Relaxed structures from a DFT study of an O vacancy holding one H in amorphous In-Ga-Zn oxide (In:Ga:Zn = 3:1:2)

They can include metastable forms and reference structures, such as a clean host or a free molecule. Learned potentials proposed many of the starting structures, and made any amorphous part.

A periodic cell (Ga12HIn36O95Zn24, charge +1), relaxed in r2SCAN:
168
Lattice="12.8724 0 0 0 12.8724 0 0 0 12.8724" pbc="T T T"
O 8.35 9.389 0.009
O 0.66 3.138 0.116
O 4.521 2.099 0.214
O 8.918 5.173 0.345
Zn 8.101 11.341 0.327
In 1.748 7.54 0.416
O 3.848 10.679 0.46
In 2.28 11.93 0.493
Zn 2.366 2.103 0.597
In 11.443 11.764 0.626
Ga 11.831 2.399 0.845
In 5.8 0.755 1.102
O 12.139 5.299 1.051
Zn 8.471 2.5 1.214
O 7.356 7.216 1.254
Ga 5.036 7.445 1.43
Ga 11.89 8.553 1.42
O 12.113 0.64 1.462
In 4.705 3.971 1.496
O 10.341 7.558 1.591
Zn 10.358 5.063 1.716
Ga 0.784 4.371 1.755
Ga 7.487 5.468 1.78
O 3.221 7.248 1.773
O 10.237 2.972 1.916
O 2.613 3.728 1.865
O 7.039 3.716 1.893
O 2.229 0.553 2.002
In 7.577 9.127 2.037
O 11.469 10.242 2.121
O 7.469 11.144 2.079
O 0.709 8.423 2.173
Zn 4.503 10.547 2.231
O 7.513 1.143 2.269
O 5.52 5.813 2.311
O 5.545 8.881 2.533
O 12.713 2.929 2.637
O 5.055 12.409 2.675
O 4.931 2.378 2.972
O 8.897 5.572 3.104
O 1.18 5.565 3.215
In 0.487 0.839 3.295
In 3.66 0.858 3.547
In 2.198 7.902 3.516
O 3.31 9.863 3.642
In 7.117 12.428 3.626
In 6.85 2.719 3.729
Ga 10.968 2.856 3.656
In 9.793 7.405 3.672
O 8.688 9.111 3.806
Zn 2.418 4.016 4.033
In 12.372 9.943 4.116
O 0.787 11.72 4.069
Zn 5.44 5.913 4.274
O 11.656 7.79 4.404
O 2.119 1.998 4.531
O 9.014 2.667 4.542
O 11.092 4.519 4.524
O 11.667 1.345 4.554
In 5.019 8.974 4.683
O 4.081 4.616 4.831
In 12.72 5.877 4.791
O 3.68 7.259 4.833
O 8.856 11.985 4.824
O 6.371 10.73 4.867
O 6.404 7.443 4.999
O 6.776 1.058 5.145
O 6.848 4.381 5.093
In 8.974 4.732 5.129
O 1.099 8.916 5.149
Ga 8.18 10.294 5.089
Zn 10.64 12.656 5.207
In 2.313 10.803 5.273
O 3.621 12.659 5.452
O 9.257 6.757 5.723
O 1.636 5.027 5.78
O 11.458 10.998 5.774
Ga 8.346 1.562 5.959
Ga 3.186 6.006 6.133
Zn 5.297 3.87 6.171
Zn 5.215 11.703 6.202
O 4.103 10.051 6.339
In 2.901 1.513 6.48
O 9.982 1.09 6.646
In 11.873 2.386 6.696
In 7.531 7.461 6.693
Zn 10.792 7.183 6.815
O 8.356 9.579 6.793
O 12.553 6.384 6.868
Zn 10.156 10.263 7.132
O 4.685 2.345 7.172
H 9.509 3.24 7.244
O 9.346 4.194 7.252
O 4.495 5.325 7.343
In 0.704 8.336 7.267
O 1.451 10.556 7.272
O 0.192 0.724 7.391
Zn 0.829 4.715 7.541
O 2.594 7.346 7.482
O 7.674 2.271 7.635
O 11.45 8.902 7.633
O 1.988 2.932 7.745
Zn 4.062 8.669 7.675
In 12.58 11.59 7.79
O 6.145 12.041 7.849
O 6.054 8.38 7.949
O 7.293 5.858 8.131
In 6.006 1.239 8.363
O 10.601 11.728 8.362
Zn 9.676 0.745 8.534
Ga 7.614 4.005 8.542
O 2.768 0.438 8.589
Zn 5.525 6.529 8.642
O 10.119 6.603 8.605
In 7.044 10.248 8.552
Ga 1.234 1.531 8.694
In 3.74 4.11 8.895
O 10.726 2.378 9.026
In 10.773 4.574 8.959
In 2.708 11.161 8.965
O 1.815 5.117 9.206
O 5.969 3.615 9.379
O 3.41 9.209 9.399
O 0.403 8.106 9.507
In 10.916 8.295 9.644
O 8.774 9.684 9.665
Zn 8.531 6.387 9.763
O 0.759 11.352 9.76
In 2.311 7.125 9.894
O 8.507 12.867 9.852
O 8.833 4.38 9.957
O 4.286 6.235 10.041
O 5.417 1.068 10.332
O 0.498 2.067 10.252
In 10.023 11.436 10.431
O 12.119 4.585 10.518
O 6.079 10.219 10.494
Zn 3.409 0.933 10.609
Ga 11.504 1.953 10.637
O 3.297 3.019 10.626
O 3.712 11.678 10.744
O 11.544 0.133 10.882
O 11.265 9.873 10.924
Zn 5.649 12.077 10.925
In 1.315 3.953 11.01
O 7.42 7.132 11.085
In 0.442 9.642 11.11
O 10.353 6.942 11.229
Zn 7.496 9.102 11.157
Zn 0.542 12.758 11.152
In 5.587 2.996 11.396
Zn 8.193 0.751 11.543
In 4.172 9.608 11.455
Zn 5.575 6.4 11.554
O 2.263 8.684 11.642
Zn 9.097 3.818 11.804
O 1.435 5.951 11.88
In 12.122 6.092 11.973
O 2.099 0.668 12.056
O 7.701 2.447 12.223
O 10.742 2.635 12.169
O 5.444 4.737 12.519
O 5.047 7.994 12.539
O 9.661 12.125 12.494
O 6.729 12.547 12.459
O 12.602 8.107 12.626
In 8.974 7.3 12.732
O 0.45 11.206 12.657

A periodic cell (Ga12HIn36O95Zn24, charge +1), relaxed in HSE06:
168
Lattice="12.8724 0 0 0 12.8724 0 0 0 12.8724" pbc="T T T"
O 8.333 9.381 0.007
O 0.637 3.118 0.118
O 4.554 2.077 0.225
Zn 8.166 11.373 0.318
O 8.915 5.179 0.351
In 1.766 7.489 0.407
O 3.844 10.691 0.455
In 2.296 11.948 0.48
Zn 2.355 2.096 0.601
In 11.509 11.691 0.747
Ga 11.819 2.366 0.855
In 5.827 0.725 1.082
O 12.131 5.277 1.061
Zn 8.459 2.501 1.203
O 7.361 7.219 1.259
Ga 5.042 7.444 1.435
O 12.119 0.613 1.494
In 4.71 3.963 1.503
Ga 11.923 8.484 1.462
O 10.344 7.543 1.593
Zn 10.348 5.046 1.725
O 2.621 3.717 1.824
Ga 0.773 4.333 1.752
Ga 7.494 5.475 1.784
O 3.235 7.258 1.778
O 10.231 2.952 1.922
O 7.045 3.722 1.901
O 2.229 0.538 2.012
In 7.557 9.146 2.006
O 7.426 11.161 2.035
O 0.745 8.298 2.147
O 11.54 10.171 2.2
Zn 4.523 10.569 2.222
O 7.503 1.148 2.259
O 5.529 5.81 2.307
O 5.543 8.886 2.534
O 12.702 2.894 2.634
O 5.061 12.44 2.666
O 4.921 2.422 3.017
O 8.893 5.585 3.113
O 1.163 5.477 3.22
In 0.49 0.838 3.316
In 3.668 0.879 3.534
In 2.237 7.978 3.503
O 3.318 9.903 3.642
In 7.149 12.428 3.61
In 6.854 2.717 3.724
Ga 10.968 2.854 3.66
In 9.787 7.412 3.665
O 8.65 9.086 3.775
Zn 2.418 4.029 4.039
O 0.772 11.734 4.105
In 12.349 9.956 4.193
Zn 5.462 5.915 4.268
O 11.657 7.779 4.375
O 2.128 2 4.529
O 11.085 4.531 4.498
O 11.661 1.349 4.568
O 9.014 2.689 4.554
In 5.022 8.991 4.679
O 8.886 11.932 4.742
O 4.075 4.661 4.837
In 12.723 5.869 4.771
O 3.661 7.303 4.838
O 6.381 10.738 4.85
O 6.376 7.454 5.029
O 6.819 1.05 5.125
O 6.85 4.372 5.088
In 8.974 4.743 5.127
O 1.1 8.946 5.14
Ga 8.184 10.276 5.07
Zn 10.619 12.656 5.227
In 2.312 10.829 5.277
O 3.615 12.679 5.438
O 9.243 6.763 5.723
O 1.644 5.053 5.785
O 11.443 11 5.814
Ga 8.335 1.623 5.983
Ga 3.192 6.027 6.12
Zn 5.279 3.881 6.164
Zn 5.219 11.715 6.177
O 4.102 10.069 6.317
In 2.903 1.522 6.471
O 9.95 1.086 6.652
In 11.876 2.384 6.686
In 7.526 7.482 6.692
O 12.566 6.396 6.834
Zn 10.792 7.154 6.81
O 8.356 9.579 6.776
O 4.7 2.313 7.121
In 0.711 8.334 7.241
Zn 10.152 10.235 7.193
H 9.508 3.252 7.258
O 9.344 4.202 7.251
O 4.48 5.329 7.35
O 1.449 10.569 7.277
O 0.175 0.723 7.417
Zn 0.846 4.73 7.532
O 2.596 7.366 7.484
O 7.626 2.317 7.633
O 11.465 8.867 7.622
O 2.011 2.93 7.743
Zn 4.052 8.711 7.673
In 12.588 11.592 7.82
O 6.13 12.048 7.842
O 6.048 8.401 7.942
O 7.3 5.884 8.132
In 5.986 1.24 8.339
O 10.623 11.706 8.386
Zn 9.755 0.705 8.547
O 2.753 0.438 8.6
Ga 7.585 4.03 8.552
Zn 5.523 6.545 8.626
O 10.152 6.578 8.617
In 7.016 10.267 8.56
Ga 1.231 1.549 8.69
In 3.732 4.152 8.919
O 10.706 2.394 9.046
In 10.747 4.55 8.98
In 2.688 11.171 8.986
O 1.815 5.123 9.218
O 5.935 3.653 9.389
O 3.398 9.236 9.403
O 0.432 8.092 9.495
In 11.054 8.197 9.634
O 8.713 9.763 9.666
Zn 8.547 6.4 9.768
O 0.764 11.328 9.784
O 8.544 12.853 9.845
In 2.323 7.134 9.871
O 8.811 4.387 9.958
O 4.284 6.258 10.034
O 0.497 2.096 10.242
O 5.458 1.074 10.322
O 12.113 4.608 10.512
O 6.034 10.204 10.5
In 10.04 11.413 10.469
Zn 3.405 0.938 10.601
Ga 11.507 1.961 10.641
O 3.297 3.026 10.625
O 11.543 0.146 10.802
O 11.3 9.828 10.821
O 3.695 11.691 10.756
Zn 5.62 12.059 10.934
In 1.295 3.956 11.013
O 7.428 7.139 11.089
Zn 7.49 9.115 11.148
In 0.449 9.627 11.138
O 10.363 6.933 11.244
Zn 0.511 12.74 11.168
Zn 7.983 0.851 11.362
In 5.534 3.025 11.395
In 4.157 9.599 11.463
Zn 5.576 6.409 11.56
O 2.262 8.651 11.638
Zn 9.095 3.827 11.806
O 1.415 5.92 11.901
In 12.112 6.072 12.007
O 2.084 0.67 12.052
O 7.664 2.486 12.208
O 10.744 2.631 12.175
O 6.759 12.547 12.431
O 5.393 4.742 12.524
O 5.038 7.995 12.547
O 9.815 11.954 12.543
O 12.604 8.095 12.635
In 8.974 7.309 12.734
O 0.47 11.193 12.677
